Relaxed surfaces of Ni (Fm-3m)

Miller indices refer to the conventional cell with roughly a = 3.5 Å. A slab's termination, or an adsorbate's site, needn't be the most stable one. Unless it was free, the lattice is the bulk crystal's, which may come from another functional.

A (111) slab (Ni5, net moment 3.4 μB), relaxed in RPBE:
5
Lattice="2.5123 0 0 -1.2562 2.1757 0 0 0 22.1853" pbc="T T F"
Ni 0 0 7.016
Ni 0 1.45 9.041
Ni 1.256 0.725 11.093
Ni 0 0 13.145
Ni 0 1.45 15.17

A (111) slab with H added as an adsorbate (HNi35, net moment 23.2 μB), relaxed in RPBE with the first 21 atoms held:
36
Lattice="-1.2562 6.5272 0 -6.2808 2.1757 0 0 0 22.1853" pbc="T T F"
Ni 0 0 5.766
Ni -3.769 2.176 5.766
Ni -1.256 2.176 5.766
Ni -5.025 4.351 5.766
Ni -2.512 4.351 5.766
Ni -6.281 6.527 5.766
Ni -3.769 6.527 5.766
Ni -2.512 1.45 7.791
Ni -6.281 3.626 7.791
Ni -3.769 3.626 7.791
Ni -1.256 3.626 7.791
Ni -5.025 5.802 7.791
Ni -2.512 5.802 7.791
Ni -6.281 7.978 7.791
Ni -1.256 0.725 9.843
Ni -5.025 2.901 9.843
Ni -2.512 2.901 9.843
Ni -6.281 5.077 9.843
Ni -3.769 5.077 9.843
Ni -1.256 5.077 9.843
Ni -5.025 7.252 9.843
Ni -0.003 0.006 11.895
Ni -3.769 2.176 11.889
Ni -1.258 2.175 11.889
Ni -5.024 4.35 11.889
Ni -2.506 4.351 11.895
Ni -6.281 6.529 11.889
Ni -3.773 6.522 11.895
Ni -2.525 1.441 13.907
Ni -6.282 3.619 13.943
Ni -3.755 3.62 13.907
Ni -1.262 3.63 13.943
Ni -5.018 5.805 13.943
Ni -2.513 5.802 13.907
Ni -6.283 7.993 13.907
H -6.281 5.076 14.849

A (111) slab with H added as an adsorbate (HNi35, net moment 23.3 μB), relaxed in RPBE with the first 21 atoms held:
36
Lattice="-1.2562 6.5272 0 -6.2808 2.1757 0 0 0 22.1853" pbc="T T F"
Ni 0 0 5.766
Ni -3.769 2.176 5.766
Ni -1.256 2.176 5.766
Ni -5.025 4.351 5.766
Ni -2.512 4.351 5.766
Ni -6.281 6.527 5.766
Ni -3.769 6.527 5.766
Ni -2.512 1.45 7.791
Ni -6.281 3.626 7.791
Ni -3.769 3.626 7.791
Ni -1.256 3.626 7.791
Ni -5.025 5.802 7.791
Ni -2.512 5.802 7.791
Ni -6.281 7.978 7.791
Ni -1.256 0.725 9.843
Ni -5.025 2.901 9.843
Ni -2.512 2.901 9.843
Ni -6.281 5.077 9.843
Ni -3.769 5.077 9.843
Ni -1.256 5.077 9.843
Ni -5.025 7.252 9.843
Ni -0.002 0.002 11.893
Ni -3.768 2.179 11.893
Ni -1.253 2.173 11.893
Ni -2.513 4.349 11.893
Ni -5.025 4.351 11.883
Ni -6.278 6.528 11.893
Ni -3.772 6.526 11.893
Ni -2.512 1.45 13.907
Ni -6.281 3.626 13.949
Ni -3.768 3.626 13.949
Ni -1.275 3.631 13.908
Ni -5.024 5.802 13.949
Ni -2.499 5.815 13.908
Ni -6.276 7.959 13.908
H -5.025 4.351 14.866

A (111) slab with CO added as an adsorbate (CNi35O, net moment 22.6 μB), relaxed in RPBE with the first 21 atoms held:
37
Lattice="-1.2562 6.5272 0 -6.2808 2.1757 0 0 0 22.1853" pbc="T T F"
Ni 0 0 5.766
Ni -3.769 2.176 5.766
Ni -1.256 2.176 5.766
Ni -5.025 4.351 5.766
Ni -2.512 4.351 5.766
Ni -6.281 6.527 5.766
Ni -3.769 6.527 5.766
Ni -2.512 1.45 7.791
Ni -6.281 3.626 7.791
Ni -3.769 3.626 7.791
Ni -1.256 3.626 7.791
Ni -5.025 5.802 7.791
Ni -2.512 5.802 7.791
Ni -6.281 7.978 7.791
Ni -1.256 0.725 9.843
Ni -5.025 2.901 9.843
Ni -2.512 2.901 9.843
Ni -6.281 5.077 9.843
Ni -3.769 5.077 9.843
Ni -1.256 5.077 9.843
Ni -5.025 7.252 9.843
Ni 0 0 11.88
Ni -3.773 2.174 11.893
Ni -1.253 2.173 11.893
Ni -5.03 4.349 11.894
Ni -2.512 4.356 11.893
Ni -6.281 6.533 11.894
Ni -3.764 6.524 11.894
Ni -2.541 1.459 13.902
Ni -3.747 3.647 13.902
Ni -1.249 3.597 13.902
Ni -5.025 5.802 13.908
Ni -6.281 3.618 13.986
Ni -2.506 5.806 13.986
Ni -6.288 7.982 13.986
C 0 0 15.321
O -0.001 0.001 16.511

A (111) slab with CO added as an adsorbate (CNi35O, net moment 22.5 μB), relaxed in RPBE with the first 21 atoms held:
37
Lattice="-1.2562 6.5272 0 -6.2808 2.1757 0 0 0 22.1853" pbc="T T F"
Ni 0 0 5.766
Ni -3.769 2.176 5.766
Ni -1.256 2.176 5.766
Ni -5.025 4.351 5.766
Ni -2.512 4.351 5.766
Ni -6.281 6.527 5.766
Ni -3.769 6.527 5.766
Ni -2.512 1.45 7.791
Ni -6.281 3.626 7.791
Ni -3.769 3.626 7.791
Ni -1.256 3.626 7.791
Ni -5.025 5.802 7.791
Ni -2.512 5.802 7.791
Ni -6.281 7.978 7.791
Ni -1.256 0.725 9.843
Ni -5.025 2.901 9.843
Ni -2.512 2.901 9.843
Ni -6.281 5.077 9.843
Ni -3.769 5.077 9.843
Ni -1.256 5.077 9.843
Ni -5.025 7.252 9.843
Ni -3.758 2.175 11.894
Ni -1.254 2.176 11.89
Ni -5.03 4.343 11.894
Ni -2.517 4.361 11.894
Ni -6.281 6.527 11.885
Ni -3.77 6.529 11.89
Ni -1.257 6.526 11.89
Ni -3.769 3.627 13.901
Ni -1.262 3.66 13.903
Ni -5.05 5.781 13.902
Ni -6.25 7.966 13.902
Ni -2.505 1.448 13.99
Ni -6.287 3.621 13.991
Ni -2.514 5.81 13.991
C -1.256 0.726 15.325
O -1.257 0.727 16.516
